Relaxed point defects in Ga8SbAs7 (Pmn21)

Each is one defect in a periodic cell, named by the atoms that it adds and removes. Nearby atoms may have rearranged, and its site needn't be the most stable one. Unless it was free, the lattice is the bulk crystal's, which may come from another functional.

One Sb vacancy (As56Ga64Sb7, charge -2, atomic moments summing to 0.6 μB), loosely relaxed in r2SCAN:
127
Lattice="-8.0684 0 6.6514 8.0684 0 6.6514 0 27.9753 0" pbc="T T T"
Ga 0 7.626 0.047
Ga 0 14.558 0.084
Ga 0 21.482 0.109
Ga -0.016 0.91 1.224
As -2.004 4.209 2.544
As 2.012 4.214 2.542
As 0 7.646 2.537
As -2.019 11.098 2.555
As 2.019 11.098 2.555
As 0 14.561 2.572
As -2.027 18.017 2.587
As 2.027 18.016 2.587
As 0 21.43 2.593
As -1.976 24.9 2.611
As 1.978 24.905 2.615
Ga 0.009 2.819 3.112
Ga -1.371 27.299 3.109
Ga 1.371 27.303 3.126
Ga -3.999 3.055 3.402
Ga 4.001 3.053 3.403
Ga -2.005 6.486 3.393
Ga 2.006 6.488 3.394
Ga -4.036 9.929 3.385
Ga 0 9.939 3.388
Ga 4.037 9.931 3.385
Ga -2.019 13.404 3.406
Ga 2.019 13.404 3.406
Ga -4.038 16.865 3.422
Ga 0 16.878 3.418
Ga 4.038 16.864 3.422
Ga -2.031 20.338 3.435
Ga 2.03 20.336 3.435
Ga 0.002 23.734 3.44
Ga -4.025 23.844 3.465
Ga 4.024 23.841 3.464
As 0.001 2.999 5.697
Sb -1.992 27.366 5.743
As -6.047 6.504 5.846
As 6.047 6.504 5.846
Sb 2.006 27.363 5.753
As -4.054 3.061 5.878
As 4.054 3.059 5.879
As -2.013 6.474 5.876
As 2.013 6.475 5.877
As -4.03 9.947 5.871
As 0 9.944 5.874
As 4.029 9.947 5.87
As -6.05 13.408 5.892
As -2.017 13.407 5.893
As 2.017 13.408 5.893
As 6.05 13.407 5.892
As -4.033 16.872 5.908
As -0.001 16.876 5.906
As 4.033 16.872 5.908
As -6.048 20.333 5.92
As -2.02 20.342 5.923
As 2.018 20.34 5.923
As 6.047 20.332 5.92
As -4.036 23.813 5.943
As 0.002 23.78 5.938
As 4.033 23.81 5.943
Sb -6.308 27.467 6.104
Sb 6.301 27.455 6.08
Ga -4.054 0.719 6.636
Ga 4.059 0.719 6.645
Ga 0.005 0.758 6.655
Ga -1.981 4.116 6.673
Ga 1.981 4.116 6.674
Ga -6.077 4.201 6.728
Ga 6.076 4.202 6.729
Ga -4.033 7.621 6.707
Ga 0 7.619 6.71
Ga 4.033 7.621 6.707
Ga -6.049 11.085 6.72
Ga -2.015 11.085 6.722
Ga 2.015 11.086 6.721
Ga 6.049 11.085 6.72
Ga -4.033 14.56 6.736
Ga 0 14.561 6.735
Ga 4.034 14.56 6.736
Ga -6.049 18.027 6.752
Ga -2.018 18.034 6.75
Ga 2.017 18.033 6.75
Ga 6.049 18.027 6.752
Ga -4.039 21.504 6.766
Ga 0 21.492 6.778
Ga 4.037 21.503 6.765
Ga -6.066 24.931 6.815
Ga 6.063 24.928 6.811
Ga -2.003 24.953 6.787
Ga 2.005 24.953 6.795
Sb -4.261 0.546 9.244
Sb -0.008 0.654 9.217
As -1.998 4.136 9.193
As 1.998 4.135 9.193
As -4.039 7.631 9.191
As 0 7.618 9.191
As 4.04 7.63 9.191
As -2.012 11.092 9.208
As 2.013 11.092 9.208
As -4.03 14.553 9.222
As 0 14.567 9.222
As 4.03 14.554 9.222
As -2.022 18.028 9.236
As 2.022 18.028 9.236
Sb 4.255 0.545 9.255
As -4.036 21.506 9.253
As 0 21.492 9.259
As 4.035 21.508 9.253
As -2.019 24.97 9.273
As 2.016 24.976 9.283
Ga -2.027 6.452 10.011
Ga 2.027 6.452 10.01
Ga 0 9.92 10.042
Ga -2.013 13.402 10.056
Ga 2.013 13.401 10.056
Ga 0 16.885 10.07
Ga -2.025 20.351 10.086
Ga 2.025 20.352 10.086
Ga -0.001 23.825 10.103
Ga -2.071 27.298 10.104
Ga 2.053 27.307 10.116
Ga 0 3.077 10.202
As 0 9.951 12.526
As 0 16.874 12.558
As -0.001 23.774 12.578
As -0.002 2.965 12.67

One Sb vacancy (As56Ga64Sb7, charge -4, atomic moments summing to 0.6 μB), loosely relaxed in r2SCAN:
127
Lattice="-8.0684 0 6.6514 8.0684 0 6.6514 0 27.9753 0" pbc="T T T"
Ga 0.001 7.612 0.089
Ga 0 14.56 0.081
Ga 0 21.491 0.096
Ga -0.046 0.81 0.964
As -1.926 4.13 2.602
As 1.946 4.142 2.598
As 0.004 7.633 2.576
As -2.013 11.095 2.569
As 2.017 11.096 2.57
As 0.002 14.561 2.57
As -2.02 18.024 2.571
As 2.023 18.02 2.571
As 0.001 21.466 2.582
As -1.98 24.995 2.601
As 1.975 25.019 2.613
Ga -1.331 27.486 3.061
Ga 1.315 27.529 3.095
Ga 0.03 2.476 3.223
Ga -3.989 3.069 3.426
Ga 3.999 3.07 3.429
Ga -1.995 6.421 3.412
Ga 2.005 6.427 3.413
Ga -4.03 9.921 3.407
Ga 0.002 9.922 3.41
Ga 4.036 9.924 3.406
Ga -2.018 13.401 3.404
Ga 2.022 13.401 3.405
Ga -4.035 16.875 3.405
Ga 0.001 16.881 3.409
Ga 4.037 16.873 3.405
Ga 2.023 20.349 3.417
Ga -2.025 20.354 3.417
Ga 0.003 23.811 3.405
Ga -4 23.876 3.435
Ga 3.984 23.869 3.428
Sb -1.988 27.382 5.723
Sb 2 27.381 5.736
As 0.002 3.054 5.796
As -4.043 3.066 5.9
As 4.047 3.061 5.903
As -6.051 6.481 5.903
As -2.017 6.465 5.906
As 2.021 6.464 5.907
As 6.052 6.484 5.904
As -4.03 9.939 5.895
As 0.002 9.929 5.899
As 4.032 9.941 5.894
As -6.049 13.405 5.895
As -2.018 13.402 5.895
As 2.018 13.403 5.895
As 6.051 13.405 5.895
As -4.032 16.872 5.895
As -0.002 16.871 5.898
As 4.031 16.871 5.896
As -6.045 20.336 5.903
As -2.022 20.34 5.907
As 2.019 20.335 5.907
As 6.045 20.335 5.903
As -4.035 23.816 5.918
As 0.002 23.782 5.907
As 4.025 23.805 5.913
Sb -6.254 27.422 5.984
Sb 6.228 27.395 5.952
Ga -4.058 0.706 6.627
Ga 4.059 0.704 6.644
Ga 0.003 0.774 6.687
Ga -4.032 7.602 6.741
Ga 0.002 7.589 6.737
Ga 4.034 7.605 6.742
Ga -6.05 11.08 6.732
Ga -2.012 11.078 6.732
Ga 2.014 11.078 6.732
Ga 6.053 11.08 6.731
Ga -4.033 14.563 6.731
Ga -0.001 14.56 6.728
Ga 4.034 14.563 6.731
Ga -6.049 18.038 6.734
Ga -2.018 18.041 6.736
Ga 2.014 18.038 6.737
Ga 6.047 18.039 6.734
Ga -4.036 21.523 6.748
Ga 4.032 21.516 6.748
Ga -1.985 4.112 6.757
Ga 1.988 4.11 6.757
Ga -6.075 4.153 6.785
Ga 6.076 4.156 6.789
Ga -0.001 21.503 6.755
Ga -6.058 24.944 6.814
Ga 6.047 24.927 6.802
Ga -1.997 24.968 6.76
Ga 1.999 24.969 6.768
Sb -4.254 0.595 9.22
Sb -0.016 0.639 9.235
Sb 4.241 0.587 9.235
As -2.016 4.168 9.24
As 2.022 4.164 9.239
As -4.046 7.628 9.227
As 0.003 7.619 9.227
As 4.053 7.623 9.228
As -2.013 11.092 9.221
As 2.019 11.091 9.221
As -4.03 14.557 9.219
As 0.004 14.561 9.216
As 4.035 14.558 9.219
As -2.016 18.027 9.224
As 2.018 18.028 9.224
As -4.042 21.51 9.236
As 0 21.495 9.24
As 4.039 21.517 9.237
As -2.025 24.934 9.228
As 2.015 24.948 9.238
Ga -2.12 27.272 10.029
Ga 2.082 27.29 10.05
Ga -2.028 6.462 10.066
Ga 2.032 6.459 10.065
Ga 0.003 9.917 10.056
Ga -2.013 13.399 10.055
Ga 2.02 13.399 10.056
Ga 0.001 16.879 10.061
Ga -2.027 20.363 10.066
Ga 2.028 20.364 10.067
Ga -0.002 23.84 10.097
Ga 0.001 3.083 10.199
As 0.002 9.943 12.545
As -0.002 2.978 12.639
As -0.001 16.872 12.55
As 0 23.777 12.573

One Ga vacancy (As56Ga63Sb8, charge -3), loosely relaxed in r2SCAN:
127
Lattice="-8.0684 0 6.6514 8.0684 0 6.6514 0 27.9753 0" pbc="T T T"
Ga 0 7.622 0.096
Ga 0 14.557 0.09
Ga 0 21.488 0.097
Sb 0 0.662 2.544
As -2.018 4.199 2.596
As 2.018 4.199 2.596
As 0 7.645 2.58
As -2.017 11.103 2.577
As 2.017 11.103 2.577
As 0 14.563 2.578
As -2.02 18.021 2.578
As 2.02 18.021 2.578
As 0 21.477 2.583
As -2.01 24.926 2.599
As 2.01 24.927 2.599
Ga -2.024 6.489 3.424
Ga 2.024 6.489 3.424
Ga -4.035 9.943 3.417
Ga 0 9.94 3.415
Ga 4.035 9.943 3.417
Ga -2.018 13.407 3.416
Ga 2.018 13.407 3.416
Ga -4.034 16.873 3.418
Ga 0 16.88 3.415
Ga 4.034 16.872 3.417
Ga -2.023 20.347 3.421
Ga 2.023 20.347 3.421
Ga -4.047 23.829 3.443
Ga 4.047 23.828 3.442
Ga -2.012 27.254 3.441
Ga 2.011 27.254 3.441
Ga -4.047 3.073 3.46
Ga 4.048 3.073 3.46
Ga 0 23.8 3.46
Ga 0 3.108 3.56
As 4.013 3.05 5.922
As -4.013 3.05 5.922
As -6.048 6.488 5.914
As -2.012 6.489 5.908
As 2.011 6.487 5.909
As 6.048 6.488 5.914
As -4.033 9.95 5.902
As 4.032 9.949 5.903
As 0 9.955 5.901
As -6.05 13.407 5.904
As -2.018 13.409 5.904
As 2.017 13.409 5.903
As 6.049 13.406 5.904
As -4.035 16.868 5.905
As -0.001 16.866 5.902
As 4.033 16.868 5.904
As -6.051 20.325 5.908
As -2.018 20.324 5.908
As 2.017 20.324 5.908
As 6.051 20.325 5.908
As -4.036 23.789 5.917
As 0 23.772 5.926
As 4.036 23.788 5.916
Sb -6.036 27.348 5.85
Sb 6.038 27.347 5.85
As -0.001 2.834 5.984
Sb -1.657 27.481 6.004
Sb 1.659 27.481 6.004
Ga -3.918 0.665 6.585
Ga 3.92 0.664 6.584
Ga -1.927 4.134 6.734
Ga 1.927 4.132 6.735
Ga -4.028 7.619 6.747
Ga 0 7.628 6.741
Ga 4.028 7.619 6.746
Ga -6.052 11.087 6.742
Ga -2.016 11.091 6.741
Ga 2.015 11.091 6.742
Ga 6.051 11.086 6.742
Ga -4.035 14.562 6.74
Ga -0.001 14.559 6.742
Ga 4.034 14.562 6.74
Ga -6.055 18.026 6.742
Ga -2.017 18.027 6.743
Ga 2.016 18.027 6.743
Ga 6.053 18.026 6.742
Ga -4.033 21.495 6.746
Ga 4.033 21.495 6.746
Ga -2.023 24.994 6.729
Ga 2.024 24.993 6.728
Ga -6.033 4.152 6.776
Ga 6.033 4.153 6.776
Ga 0 21.489 6.751
Ga -6.058 24.909 6.793
Ga 6.059 24.909 6.794
Sb 0 0.675 8.812
Sb -4.039 0.614 9.195
Sb 4.038 0.614 9.194
As -2.001 4.196 9.234
As 2.001 4.196 9.235
As 0 7.645 9.231
As 4.03 7.65 9.232
As -4.029 7.65 9.232
As -2.016 11.104 9.229
As 2.016 11.104 9.229
As -4.034 14.559 9.227
As 0 14.561 9.23
As 4.035 14.56 9.227
As -2.02 18.02 9.23
As 2.019 18.02 9.23
As -4.031 21.491 9.236
As 0 21.477 9.237
As 4.031 21.491 9.236
As -2.016 24.931 9.21
As 2.016 24.931 9.21
Ga -1.904 27.299 9.929
Ga 1.903 27.299 9.929
Ga -0.001 2.983 10.092
Ga -2.017 6.476 10.077
Ga 2.017 6.476 10.077
Ga 0 9.938 10.067
Ga -2.018 13.407 10.068
Ga 2.018 13.407 10.068
Ga 0 16.877 10.066
Ga -2.02 20.345 10.073
Ga 2.02 20.346 10.073
Ga 0 23.822 10.065
As 0 3.093 12.545
As 0 9.949 12.553
As -0.001 16.863 12.553
As 0 23.777 12.558
Ga 0.001 0.76 13.292

One Ga vacancy (As56Ga63Sb8, charge -1), relaxed in r2SCAN:
127
Lattice="-8.0684 0 6.6514 8.0684 0 6.6514 0 27.9753 0" pbc="T T T"
Ga 0 7.63 0.097
Ga 0 14.563 0.099
Ga -0.001 21.477 0.098
Sb 0.002 0.709 2.523
As -2.007 4.213 2.584
As 2.009 4.213 2.584
As 0.001 7.655 2.578
As -2.017 11.105 2.578
As 2.018 11.105 2.578
As 0 14.557 2.581
As -2.02 18.009 2.582
As 2.02 18.009 2.582
As -0.001 21.455 2.581
As -2.009 24.898 2.59
As 2.008 24.897 2.589
Ga 4.046 3.124 3.45
Ga -2.023 6.514 3.425
Ga 2.025 6.515 3.424
Ga -4.036 9.959 3.424
Ga 0 9.958 3.42
Ga 4.037 9.96 3.424
Ga -2.019 13.41 3.421
Ga 2.018 13.41 3.421
Ga -4.035 16.859 3.422
Ga 0 16.867 3.421
Ga 4.034 16.859 3.422
Ga -2.025 20.324 3.422
Ga 2.023 20.324 3.422
Ga -4.041 23.798 3.444
Ga -0.001 23.76 3.444
Ga 4.04 23.798 3.444
Ga -1.982 27.221 3.378
Ga 1.984 27.22 3.378
Ga -4.044 3.125 3.45
Ga 0.001 3.16 3.579
As -3.976 3.103 5.91
As 3.977 3.103 5.91
As -6.046 6.492 5.91
As -2.017 6.523 5.906
As 2.018 6.523 5.906
As 6.046 6.492 5.91
As -4.038 9.967 5.905
As 0 9.969 5.905
As 4.039 9.968 5.906
As -6.055 13.415 5.906
As -2.019 13.419 5.904
As 2.018 13.419 5.904
As 6.055 13.416 5.906
As -4.041 16.864 5.905
As -0.001 16.867 5.906
As 4.04 16.864 5.905
As -6.048 20.33 5.909
As -2.026 20.303 5.908
As 2.025 20.302 5.908
As 6.046 20.33 5.908
As -0.001 23.698 5.915
As -4.018 23.789 5.918
As 4.015 23.789 5.918
Sb -5.948 27.358 5.865
Sb -1.581 27.391 5.947
Sb 1.58 27.39 5.947
Sb 5.947 27.358 5.867
As 0.001 2.878 5.981
Ga -3.831 0.772 6.643
Ga 3.829 0.772 6.643
Ga -1.899 4.195 6.722
Ga 1.901 4.196 6.722
Ga -4.033 7.647 6.747
Ga 4.034 7.647 6.747
Ga 0.001 7.651 6.743
Ga -6.057 11.099 6.746
Ga -2.016 11.106 6.745
Ga 2.017 11.106 6.745
Ga 6.058 11.1 6.745
Ga -4.037 14.557 6.746
Ga 0 14.559 6.748
Ga 4.037 14.557 6.746
Ga -6.035 4.166 6.765
Ga 6.037 4.166 6.764
Ga -6.052 18.019 6.751
Ga -2.024 18.001 6.751
Ga 2.023 18.001 6.751
Ga 6.051 18.019 6.751
Ga -0.001 21.418 6.761
Ga -4.028 21.478 6.753
Ga 4.026 21.478 6.753
Ga -6.046 24.898 6.787
Ga -1.976 24.906 6.759
Ga 1.974 24.905 6.76
Ga 6.043 24.897 6.788
Sb 0 0.673 8.773
Sb -4.001 0.629 9.232
Sb 4.002 0.63 9.231
As -1.995 4.21 9.215
As 1.997 4.21 9.214
As -4.026 7.659 9.231
As 0.001 7.654 9.231
As 4.028 7.658 9.231
As -2.016 11.108 9.229
As 2.017 11.108 9.229
As -4.034 14.554 9.23
As 0 14.559 9.231
As 4.034 14.554 9.23
As -2.021 18.008 9.235
As 2.021 18.008 9.235
As -4.034 21.478 9.238
As -0.001 21.45 9.242
As 4.032 21.479 9.238
As -2.009 24.903 9.223
As 2.008 24.902 9.223
Ga 1.876 27.248 9.95
Ga -1.874 27.248 9.953
Ga 0.001 2.999 10.062
Ga -2.014 6.495 10.077
Ga 2.015 6.496 10.077
Ga 0 9.957 10.069
Ga -2.017 13.411 10.074
Ga 2.017 13.411 10.074
Ga 0 16.868 10.072
Ga -2.025 20.324 10.076
Ga 2.023 20.324 10.076
Ga -0.001 23.771 10.074
As 0.001 3.094 12.517
As 0.001 9.95 12.553
As -0.001 16.875 12.556
As -0.001 23.784 12.559
Ga 0 0.77 13.259

One Ga vacancy (As56Ga63Sb8, charge -2, atomic moments summing to 0.6 μB), relaxed in r2SCAN:
127
Lattice="-8.0684 0 6.6514 8.0684 0 6.6514 0 27.9753 0" pbc="T T T"
Ga 0 7.628 0.096
Ga 0 14.558 0.093
Ga 0 21.483 0.096
Sb 0.001 0.691 2.548
As -2.015 4.205 2.588
As 2.015 4.205 2.588
As 0 7.647 2.58
As -2.017 11.104 2.578
As 2.016 11.103 2.578
As 0 14.561 2.577
As -2.02 18.014 2.578
As 2.02 18.014 2.578
As 0 21.464 2.582
As -2.01 24.913 2.598
As 2.01 24.913 2.598
Ga -2.025 6.497 3.425
Ga 2.025 6.497 3.425
Ga -4.035 9.949 3.419
Ga 0 9.947 3.417
Ga 4.035 9.949 3.419
Ga -2.018 13.411 3.416
Ga 2.018 13.41 3.416
Ga -4.035 16.867 3.419
Ga 0 16.874 3.418
Ga 4.035 16.867 3.418
Ga -2.024 20.333 3.421
Ga 2.024 20.333 3.421
Ga -4.045 23.814 3.444
Ga 4.045 23.815 3.444
Ga -2 27.242 3.411
Ga 2 27.242 3.411
Ga -4.048 3.1 3.459
Ga 4.049 3.1 3.459
Ga 0 23.777 3.451
Ga 0 3.145 3.574
As -3.986 3.076 5.92
As 3.986 3.076 5.92
As -6.047 6.49 5.913
As -2.02 6.514 5.909
As 2.02 6.513 5.909
As 6.047 6.49 5.913
As -4.04 9.965 5.903
As 0 9.965 5.902
As 4.039 9.965 5.903
As -6.053 13.413 5.901
As -2.018 13.414 5.901
As 2.017 13.414 5.901
As 6.052 13.413 5.901
As -4.039 16.863 5.903
As 0 16.866 5.903
As 4.039 16.863 5.903
As -6.051 20.324 5.907
As -2.022 20.311 5.907
As 2.021 20.311 5.907
As 6.05 20.324 5.907
As 0 23.738 5.922
As -4.028 23.785 5.919
As 4.028 23.785 5.919
Sb -5.985 27.356 5.862
Sb 5.986 27.356 5.863
As 0 2.868 5.983
Sb -1.626 27.427 5.972
Sb 1.627 27.426 5.973
Ga -3.866 0.717 6.621
Ga 3.867 0.716 6.622
Ga -1.907 4.174 6.726
Ga 1.907 4.173 6.726
Ga -4.034 7.642 6.746
Ga 0 7.644 6.74
Ga 4.034 7.642 6.746
Ga -6.057 11.099 6.744
Ga -2.018 11.1 6.743
Ga 2.017 11.1 6.743
Ga 6.057 11.098 6.744
Ga -4.036 14.557 6.743
Ga 0 14.558 6.743
Ga 4.035 14.557 6.743
Ga -6.054 18.02 6.745
Ga -2.022 18.01 6.745
Ga 2.021 18.01 6.745
Ga 6.053 18.02 6.745
Ga -4.031 21.484 6.748
Ga 4.031 21.484 6.748
Ga -2.002 24.949 6.744
Ga 2.002 24.948 6.744
Ga -6.03 4.156 6.768
Ga 6.03 4.156 6.768
Ga 0 21.457 6.752
Ga -6.051 24.906 6.794
Ga 6.051 24.906 6.794
Sb 0 0.672 8.789
Sb -4.015 0.621 9.219
Sb 4.015 0.621 9.219
As -1.995 4.199 9.222
As 1.995 4.199 9.222
As 0 7.647 9.231
As -4.028 7.652 9.231
As 4.028 7.652 9.231
As -2.016 11.104 9.228
As 2.016 11.104 9.229
As -4.034 14.557 9.227
As 0 14.562 9.229
As 4.034 14.557 9.227
As -2.02 18.015 9.23
As 2.02 18.014 9.23
As -4.034 21.486 9.236
As 0 21.463 9.238
As 4.033 21.486 9.236
As -2.01 24.918 9.216
As 2.01 24.917 9.216
Ga -1.883 27.275 9.942
Ga 1.883 27.275 9.942
Ga 0 2.981 10.079
Ga -2.016 6.479 10.076
Ga 2.016 6.479 10.076
Ga 0 9.945 10.067
Ga -2.017 13.41 10.068
Ga 2.017 13.41 10.068
Ga 0 16.875 10.069
Ga -2.023 20.334 10.073
Ga 2.023 20.334 10.073
Ga 0 23.796 10.072
As 0 3.089 12.536
As 0 9.951 12.552
As 0 16.867 12.554
As 0 23.782 12.561
Ga 0 0.758 13.281

One interstitial As atom (As57Ga64Sb8, charge +1), relaxed in r2SCAN:
129
Lattice="-8.0684 0 6.6514 8.0684 0 6.6514 0 27.9753 0" pbc="T T T"
Ga -0.001 7.709 0.095
Ga -0.008 14.57 0.115
Ga 0.003 21.409 0.138
As 2.181 4.348 2.481
As -2.093 4.357 2.478
As 0.009 7.699 2.577
As -2.009 11.139 2.576
As 2.011 11.148 2.577
As -0.001 14.567 2.589
As -2.019 17.987 2.598
As 2.021 17.979 2.598
As 0.008 21.406 2.615
As -2.006 24.788 2.585
As 2.022 24.836 2.598
Sb 0.078 0.669 2.716
Ga 0.052 3.62 3.28
Ga -1.974 27.09 3.321
Ga 2.113 27.146 3.331
Ga 4.076 3.099 3.433
Ga -2.05 6.638 3.414
Ga 2.062 6.63 3.426
Ga 0.004 10.008 3.422
Ga -4.043 10.053 3.425
Ga 4.041 10.053 3.427
Ga -2.011 13.434 3.436
Ga 2.015 13.442 3.436
Ga 4.037 16.85 3.447
Ga -4.033 16.851 3.446
Ga -0.001 16.86 3.444
Ga -3.975 3.099 3.457
Ga -2.019 20.279 3.457
Ga 2.024 20.27 3.455
Ga -4.036 23.702 3.469
Ga 0.012 23.696 3.47
Ga 4.034 23.711 3.475
As -0.948 1.743 5.011
As 0.028 3.866 5.699
As -3.982 3.102 5.895
As 4.053 3.083 5.877
As -6.049 6.594 5.878
As 2.063 6.607 5.907
As 6.042 6.606 5.873
As -2.098 6.706 5.895
As 0.007 10.013 5.896
As -4.061 10.082 5.897
As 4.038 10.054 5.897
As -2.011 13.439 5.912
As 2.012 13.448 5.912
As 6.057 13.437 5.912
As -6.063 13.464 5.909
As -4.034 16.858 5.922
As -0.003 16.864 5.92
As 4.038 16.858 5.923
As -6.082 20.24 5.93
As -2.025 20.283 5.933
As 2.023 20.268 5.93
As 6.066 20.276 5.93
As -4.097 23.615 5.937
As 4.048 23.654 5.942
Sb -2.199 26.971 5.915
Sb 2.172 27.148 5.893
Sb 6.072 27.314 5.925
As 0.012 23.688 5.951
Sb -6.086 27.364 5.962
Ga -0.019 0.192 6.587
Ga -3.985 0.747 6.624
Ga 4.044 0.77 6.67
Ga 8.023 0.842 6.683
Ga -6.005 4.279 6.664
Ga 6.044 4.299 6.665
Ga 0.003 7.718 6.728
Ga -4.092 7.814 6.744
Ga 4.049 7.776 6.74
Ga -2.01 11.144 6.75
Ga 2.162 4.308 6.8
Ga -2.117 4.446 6.77
Ga 6.063 11.146 6.751
Ga -6.074 11.183 6.753
Ga 2.011 11.156 6.752
Ga -4.031 14.561 6.761
Ga -0.002 14.571 6.765
Ga 4.036 14.56 6.76
Ga -6.066 17.951 6.773
Ga -2.019 17.985 6.772
Ga 2.018 17.974 6.771
Ga 6.055 17.983 6.773
Ga -4.08 21.335 6.787
Ga 0.007 21.383 6.779
Ga 4.049 21.362 6.785
Ga -6.051 24.834 6.801
Ga 6.052 24.795 6.791
Ga -2.079 24.581 6.874
Ga 2.055 24.728 6.859
Sb 0.032 0.684 9.122
Sb -3.979 0.631 9.204
Sb 4.095 0.617 9.247
As -2.004 4.292 9.229
As 0.011 7.704 9.203
As -4.019 7.764 9.217
As 4.023 7.763 9.212
As -2.003 11.143 9.226
As 2.006 11.154 9.228
As -4.03 14.557 9.239
As -0.003 14.569 9.238
As 4.038 14.557 9.239
As -2.02 17.99 9.249
As 2.019 17.981 9.248
As 2.076 4.267 9.256
As -4.032 21.415 9.263
As 0.005 21.421 9.257
As 4.029 21.409 9.262
As -2.006 24.854 9.303
As 2.023 24.879 9.303
Ga 0.026 3.157 10.041
Ga -1.937 27.219 9.963
Ga 2.009 27.24 9.994
Ga -2.015 6.614 10.055
Ga 2.034 6.602 10.057
Ga 0.004 10.003 10.074
Ga -2.01 13.436 10.087
Ga 2.011 13.449 10.085
Ga -0.002 16.86 10.09
Ga -2.011 20.282 10.104
Ga 2.013 20.27 10.104
Ga 0.014 23.709 10.127
As 0.009 3.142 12.525
As 0.005 10.007 12.554
As -0.013 16.852 12.568
As 0.01 23.713 12.589

One interstitial As atom (As57Ga64Sb8, charge +3), loosely relaxed in r2SCAN:
129
Lattice="-8.0684 0 6.6514 8.0684 0 6.6514 0 27.9753 0" pbc="T T T"
Ga -0.064 0.841 0.083
Ga -0.005 7.72 0.118
Ga 0.001 14.549 0.113
Ga -0.017 21.326 0.105
As -2.01 4.268 2.592
As 1.976 4.279 2.607
As -0.005 7.702 2.59
As -2.021 11.118 2.588
As 2.02 11.118 2.587
As 0 14.542 2.587
As -2.019 17.969 2.582
As 2.018 17.969 2.581
As 0.002 21.397 2.575
As -2.028 24.828 2.588
As 2.017 24.854 2.575
Sb -0.037 0.654 2.652
Ga -2.084 27.15 3.262
Ga 1.974 27.19 3.341
Ga -4.032 3.2 3.437
Ga -2.016 6.589 3.436
Ga -4.034 10.001 3.444
Ga 0.001 10.012 3.438
Ga 4.034 10.001 3.443
Ga -2.019 13.418 3.437
Ga 2.019 13.418 3.437
Ga -4.036 16.836 3.436
Ga 0 16.837 3.427
Ga 4.033 16.834 3.434
Ga -2.022 20.256 3.424
Ga 2.014 20.25 3.434
Ga -4.037 23.677 3.428
Ga -0.015 23.68 3.413
Ga 4.032 23.684 3.435
Ga -0.022 3.154 3.501
Ga 4.036 3.346 3.475
Ga 2.01 6.614 3.455
As 0.001 3.133 5.945
As 4.036 3.097 5.908
As -4.031 3.324 5.889
As -6.059 6.59 5.914
As -2.008 6.59 5.914
As 2.018 6.563 5.925
As 6.052 6.562 5.924
As -4.034 10 5.917
As 0.004 10.002 5.913
As 4.034 9.993 5.916
As -6.054 13.422 5.912
As -2.016 13.423 5.912
As 2.013 13.423 5.911
As 6.054 13.422 5.912
As -4.036 16.843 5.908
As -0.002 16.85 5.903
As 4.033 16.829 5.907
As 2.032 20.246 5.908
As 6.032 20.246 5.907
As -6.051 20.271 5.901
As -2.021 20.271 5.899
As 0.091 23.641 5.88
As -4.036 23.704 5.906
As 4.033 23.711 5.908
Sb -6.12 27.326 5.883
Sb -1.948 27.328 5.884
Sb 2.007 27.297 5.916
Sb 6.062 27.296 5.919
Ga -4.035 1.022 6.484
Ga 4.034 0.769 6.632
Ga 0.065 0.84 6.734
Ga -6.099 4.332 6.797
Ga -1.963 4.332 6.797
Ga 2.026 4.275 6.767
Ga 6.047 4.275 6.766
Ga -4.034 7.714 6.765
Ga 0.006 7.72 6.769
Ga 4.035 7.706 6.767
Ga -6.053 11.129 6.764
Ga -2.015 11.129 6.764
Ga 2.018 11.131 6.764
Ga 6.05 11.13 6.764
Ga -4.035 14.542 6.76
Ga -0.003 14.55 6.765
Ga 4.034 14.535 6.759
Ga 2.023 17.938 6.761
Ga 6.042 17.939 6.761
Ga -6.049 17.953 6.76
Ga -2.023 17.954 6.76
Ga 0.012 21.328 6.756
Ga -4.036 21.355 6.782
Ga 4.032 21.389 6.753
Ga -6.173 24.671 6.759
Ga -1.898 24.666 6.758
Ga 2.041 24.816 6.792
Ga 6.026 24.813 6.792
As -4.028 26.506 7.498
Sb -4.036 0.659 9.229
Sb 4.032 0.696 9.222
As 2.014 4.268 9.244
As -4.033 7.688 9.241
As 0.008 7.704 9.242
As 4.036 7.694 9.242
As -2.019 11.118 9.239
As 2.022 11.119 9.239
As -4.035 14.543 9.234
As -0.001 14.542 9.239
As 4.034 14.544 9.234
As -2.02 17.969 9.233
As 2.016 17.969 9.233
As -4.037 21.399 9.248
As -0.006 21.396 9.226
As 4.032 21.398 9.233
As 2.024 24.83 9.239
As -2.021 24.853 9.226
Sb 0.032 0.655 9.303
As -1.973 4.28 9.258
Ga 2.078 27.152 9.914
Ga -1.978 27.19 9.995
Ga -2.007 6.614 10.106
Ga 2.019 6.589 10.087
Ga 0.001 10.013 10.09
Ga -2.02 13.418 10.088
Ga 2.019 13.419 10.088
Ga -0.002 16.837 10.079
Ga -2.019 20.25 10.085
Ga 2.018 20.256 10.078
Ga 0.014 23.679 10.065
Ga 0.026 3.154 10.152
As -0.092 23.64 12.532
As 0.004 3.134 12.595
As -0.004 10.002 12.564
As -0.001 16.849 12.554
